Relaxed structures: Pnma LaCrO3(100) on Fd-3m Ge(110)

1 cell of LaCrO3(100) on 2 of Ge(110), with [001] along [001]; the film is strained by +3.4% and +2.6% in the plane and −2.1% along its normal. The learned potential PET-MAD placed the film on the substrate, for up to three pairs of terminations. DFT then relaxed up to 6 Å on each side of the interface, with the rest of the substrate held and the rest of the film rigid, and the same atoms of each slab alone.

The interface (14 Cr, 44 Ge, 4 H, 14 La and 42 O atoms), relaxed in r2SCAN+rVV10:
118
Lattice="0 5.658 0 -8.0016 0 0 0 0 56" pbc="T T F"
H -7.991 1.942 7.464
H -3.99 1.942 7.464
H -6 5.136 7.46
H -1.999 5.136 7.46
Ge -7.998 2.852 8.706
Ge -3.997 2.852 8.706
Ge -5.997 4.229 8.706
Ge -1.997 4.229 8.706
Ge -5.998 0.001 10.678
Ge -1.997 0.001 10.678
Ge -7.998 1.418 10.677
Ge -3.997 1.418 10.677
Ge -8 2.829 12.68
Ge -3.999 2.829 12.68
Ge -5.999 4.246 12.68
Ge -1.998 4.246 12.68
Ge -6.001 0 14.681
Ge -2 0 14.681
Ge -4.001 1.415 14.681
Ge 0 1.415 14.681
Ge -4.001 2.829 16.681
Ge 0 2.829 16.681
Ge -6.001 4.244 16.681
Ge -2 4.244 16.681
Ge -6.001 0 18.681
Ge -2 0 18.681
Ge -4.001 1.415 18.681
Ge 0 1.415 18.681
Ge -4.001 2.829 20.682
Ge 0 2.829 20.682
Ge -6.001 4.244 20.682
Ge -2 4.244 20.682
Ge -6.001 0 22.682
Ge -2 0 22.682
Ge -4.001 1.415 22.682
Ge 0 1.415 22.682
Ge -4.001 2.831 24.703
Ge 0 2.854 24.677
Ge -5.992 4.265 24.706
Ge -2.009 4.265 24.706
Ge -6 0.072 26.694
Ge -1.999 0.072 26.694
Ge -8 1.487 26.696
Ge -3.999 1.504 26.774
Ge -6.053 4.201 28.63
Ge -1.947 4.2 28.629
Ge -8 2.644 28.857
Ge -3.999 2.763 28.924
O -6.13 5.206 30.262
O -1.876 5.204 30.262
La -4.003 0.607 31.316
La -0.003 0.753 31.441
Cr -6.03 3.64 31.469
Cr -1.978 3.639 31.467
O -0.002 3.348 31.685
O -4.005 3.918 31.652
O -5.802 1.905 32.39
O -2.205 1.907 32.389
O -6.199 4.827 32.953
O -1.81 4.827 32.95
Cr -6.006 0.803 34.035
Cr -2 0.802 34.037
O -0.003 1.123 34.018
La -4.003 3.655 34.022
O -4.003 0.493 34.093
La -0.006 3.632 34.149
O -5.76 2.411 35.192
O -2.251 2.41 35.19
O -6.246 5.254 35.58
O -1.751 5.251 35.578
La -4.008 0.846 36.636
O -0.017 3.254 36.683
Cr -6.004 3.649 36.724
Cr -2.002 3.647 36.724
La -7.999 0.793 36.812
O -3.99 4.038 36.762
O -5.709 2.09 37.92
O -2.304 2.078 37.922
O -6.308 4.907 38.203
O -1.708 4.92 38.203
La -3.997 3.62 39.315
O -4.018 0.425 39.438
Cr -6.003 0.818 39.402
Cr -2.003 0.819 39.402
O -7.992 1.209 39.362
La -0.008 3.677 39.491
O -5.697 2.387 40.602
O -2.298 2.373 40.601
O -6.298 5.203 40.883
O -1.698 5.215 40.881
La -4.008 0.846 41.994
O -0.017 3.254 42.041
Cr -6.004 3.649 42.082
Cr -2.002 3.647 42.081
O -3.99 4.038 42.12
La -7.999 0.793 42.17
O -5.709 2.09 43.278
O -2.304 2.078 43.279
O -6.296 4.938 43.595
O -1.705 4.935 43.6
La -4 3.66 44.629
O -4.008 0.432 44.808
Cr -5.99 0.828 44.81
Cr -2.018 0.826 44.806
O 0 1.191 44.827
La -0.004 3.744 44.928
O -5.685 2.447 45.839
O -2.316 2.446 45.84
O -1.75 5.252 46.448
O -6.257 5.249 46.454
O -0.007 3.397 47.314
La -4.004 0.919 47.427
Cr -5.896 3.525 47.394
Cr -2.104 3.523 47.394
O -4 4.108 47.498
La -0.004 1.075 47.606
O -5.899 1.959 48.443
O -2.11 1.955 48.444

The strained slab of Pnma LaCrO3(100) alone (14 Cr, 14 La and 42 O atoms), relaxed in r2SCAN+rVV10:
70
Lattice="0 5.658 0 -8.0016 0 0 0 0 32" pbc="T T F"
O -6.11 5.54 7.054
O -1.896 5.537 7.051
La -4.003 0.738 7.895
La -0.002 0.87 8.038
O -0.001 3.453 7.977
Cr -6.06 3.913 8.031
Cr -1.946 3.91 8.03
O -4.004 4.021 8.076
O -5.771 2.127 9.04
O -2.233 2.126 9.038
O -6.253 4.891 9.603
O -1.754 4.89 9.601
La -4.003 3.661 10.524
O -4.002 0.539 10.608
Cr -6.002 0.904 10.621
Cr -2.002 0.902 10.623
O -0.001 1.242 10.602
La -0.004 3.684 10.755
O -5.729 2.473 11.797
O -2.28 2.472 11.795
O -6.259 5.339 12.165
O -1.735 5.337 12.161
La -4.007 0.93 13.221
O -0.015 3.338 13.268
Cr -6.002 3.732 13.309
Cr -2 3.731 13.308
O -3.989 4.122 13.347
La -7.997 0.877 13.397
O -5.707 2.174 14.505
O -2.302 2.162 14.506
O -6.306 4.991 14.788
O -1.707 5.004 14.788
O -7.99 1.293 15.947
La -3.995 3.703 15.9
O -4.016 0.509 16.023
Cr -6.001 0.902 15.987
Cr -2.002 0.902 15.987
La -0.007 3.761 16.075
O -5.696 2.471 17.187
O -2.297 2.457 17.186
O -6.296 5.287 17.468
O -1.697 5.299 17.465
La -4.007 0.93 18.579
O -0.015 3.338 18.626
Cr -6.002 3.732 18.666
Cr -2 3.731 18.666
O -3.989 4.122 18.704
La -7.997 0.877 18.755
O -5.707 2.174 19.863
O -2.302 2.162 19.864
O -6.295 5.021 20.18
O -1.704 5.019 20.184
La -3.998 3.744 21.214
O -4.006 0.515 21.392
Cr -5.989 0.912 21.394
Cr -2.017 0.91 21.391
O -8.001 1.275 21.412
La -0.002 3.828 21.512
O -5.683 2.531 22.424
O -2.314 2.529 22.425
O -6.255 5.333 23.038
O -1.749 5.335 23.033
O -0.006 3.481 23.898
La -4.003 1.003 24.011
Cr -5.894 3.609 23.978
Cr -2.103 3.607 23.979
O -3.999 4.191 24.082
La -0.003 1.158 24.191
O -5.898 2.042 25.028
O -2.109 2.038 25.029

The interface (14 Cr, 44 Ge, 4 H, 14 La and 42 O atoms), relaxed in r2SCAN+rVV10:
118
Lattice="0 5.658 0 -8.0016 0 0 0 0 56" pbc="T T F"
H -7.991 1.942 7.487
H -3.99 1.942 7.487
H -6 5.136 7.483
H -1.999 5.136 7.483
Ge -7.998 2.852 8.729
Ge -3.997 2.852 8.729
Ge -5.997 4.229 8.729
Ge -1.997 4.229 8.729
Ge -5.998 0.001 10.7
Ge -1.997 0.001 10.7
Ge -7.998 1.418 10.7
Ge -3.997 1.418 10.7
Ge -8 2.829 12.703
Ge -3.999 2.829 12.703
Ge -5.999 4.246 12.702
Ge -1.998 4.246 12.702
Ge -6.001 0 14.703
Ge -2 0 14.703
Ge -4.001 1.415 14.703
Ge 0 1.415 14.703
Ge -4.001 2.829 16.704
Ge 0 2.829 16.704
Ge -6.001 4.244 16.704
Ge -2 4.244 16.704
Ge -6.001 0 18.704
Ge -2 0 18.704
Ge -4.001 1.415 18.704
Ge 0 1.415 18.704
Ge -4.001 2.829 20.704
Ge 0 2.829 20.704
Ge -6.001 4.244 20.704
Ge -2 4.244 20.704
Ge -6.001 0 22.705
Ge -2 0 22.705
Ge -4.001 1.415 22.705
Ge 0 1.415 22.705
Ge -7.995 2.84 24.702
Ge -3.982 2.819 24.721
Ge -5.98 4.236 24.7
Ge -1.994 4.245 24.697
Ge -5.973 0.001 26.684
Ge -1.999 0.008 26.697
Ge -7.981 1.378 26.669
Ge -3.993 1.437 26.746
Ge -7.807 2.911 28.571
Ge -2.113 4.124 28.613
Ge -4.089 2.71 28.848
Ge -5.939 4.426 28.782
O -7.196 1.924 30.089
O -2.56 5.149 30.134
La -5.103 0.709 31.255
Cr -6.985 3.535 31.278
Cr -2.987 3.619 31.327
La -1.016 0.841 31.365
O -0.992 3.262 31.524
O -4.96 3.96 31.532
O -3.248 1.906 32.323
O -7.207 5.153 32.432
O -6.674 2.234 32.655
O -2.733 4.804 32.843
Cr -6.971 0.805 33.937
Cr -2.974 0.759 33.933
O -0.968 1.136 33.907
La -4.958 3.591 33.916
O -4.975 0.42 33.974
La -0.942 3.627 33.994
O -3.217 2.362 35.088
O -6.663 2.234 35.238
O -7.244 5.054 35.306
O -2.679 5.203 35.466
La -4.951 0.797 36.529
O -0.959 3.205 36.575
Cr -6.946 3.6 36.616
Cr -2.944 3.598 36.616
La -0.939 0.744 36.704
O -4.932 3.989 36.654
O -6.651 2.041 37.813
O -3.246 2.029 37.814
O -7.25 4.858 38.096
O -2.651 4.871 38.096
La -4.939 3.571 39.208
O -4.96 0.376 39.331
Cr -6.945 0.769 39.294
Cr -2.946 0.77 39.295
O -0.932 1.16 39.255
La -0.95 3.628 39.383
O -6.64 2.338 40.494
O -3.24 2.324 40.493
O -7.24 5.154 40.776
O -2.64 5.166 40.773
La -4.951 0.797 41.886
O -0.959 3.205 41.933
Cr -6.946 3.6 41.974
Cr -2.944 3.598 41.974
O -4.932 3.989 42.012
La -0.939 0.744 42.062
O -6.651 2.041 43.17
O -3.246 2.029 43.172
O -7.264 4.93 43.354
O -2.569 4.865 43.532
Cr -2.943 0.812 44.614
La -5.06 3.534 44.637
O -4.822 0.292 44.703
Cr -6.9 0.717 44.662
O -0.97 1.114 44.76
La -0.926 3.639 44.824
O -3.189 2.388 45.769
O -7.134 4.874 45.835
O -6.537 2.013 45.98
O -2.651 5.077 46.644
La -4.879 0.813 47.321
Cr -3.133 3.435 47.39
O -5.031 3.848 47.417
La -0.863 0.976 47.453
O -0.547 3.258 47.489
Cr -6.902 4.085 47.522
O -6.922 0.078 48.417
O -2.999 1.918 48.392

The strained slab of Pnma LaCrO3(100) alone (14 Cr, 14 La and 42 O atoms), relaxed in r2SCAN+rVV10:
70
Lattice="0 5.658 0 -8.0016 0 0 0 0 32" pbc="T T F"
O -6.75 2.32 7.03
O -2.741 0.351 7.077
La -4.877 1.268 7.984
La -0.876 1.418 8.001
O -0.842 3.904 8.018
Cr -6.844 3.954 7.992
O -4.842 4.444 8.035
Cr -2.813 4.379 8.039
O -3.053 2.558 9.035
O -7.072 0.08 9.11
O -6.616 2.982 9.539
O -2.591 5.32 9.635
O -4.812 1.005 10.611
Cr -6.82 1.37 10.631
Cr -2.796 1.355 10.637
O -0.81 1.711 10.615
La -4.775 4.164 10.612
La -0.731 4.186 10.681
O -3.067 2.924 11.799
O -6.469 2.746 11.993
O -7.062 5.594 11.979
O -2.521 0.137 12.181
La -4.775 1.359 13.229
O -0.783 3.767 13.275
Cr -6.77 4.161 13.316
Cr -2.768 4.16 13.316
La -0.763 1.306 13.404
O -4.756 4.55 13.354
O -6.475 2.602 14.513
O -3.07 2.591 14.514
O -7.074 5.419 14.796
O -2.474 5.433 14.796
La -4.763 4.132 15.908
O -4.784 0.938 16.031
Cr -6.769 1.331 15.994
Cr -2.77 1.331 15.995
O -0.756 1.721 15.955
La -0.774 4.189 16.083
O -6.464 2.899 17.194
O -3.064 2.885 17.193
O -7.064 0.058 17.476
O -2.464 0.07 17.473
La -4.775 1.359 18.586
O -0.783 3.767 18.633
Cr -6.77 4.161 18.674
Cr -2.768 4.16 18.674
O -4.756 4.55 18.712
La -0.763 1.306 18.762
O -6.475 2.602 19.87
O -3.07 2.591 19.872
O -7.088 5.491 20.054
O -2.393 5.426 20.232
Cr -2.767 1.374 21.314
La -4.884 4.096 21.337
O -4.646 0.854 21.402
Cr -6.724 1.279 21.362
O -0.794 1.676 21.46
La -0.75 4.201 21.524
O -3.013 2.95 22.469
O -6.958 5.436 22.535
O -6.361 2.574 22.68
O -2.475 5.639 23.344
La -4.703 1.375 24.02
Cr -2.957 3.997 24.09
O -4.855 4.409 24.117
La -0.687 1.538 24.153
O -0.371 3.819 24.189
Cr -6.726 4.646 24.221
O -6.746 0.639 25.117
O -2.823 2.48 25.092
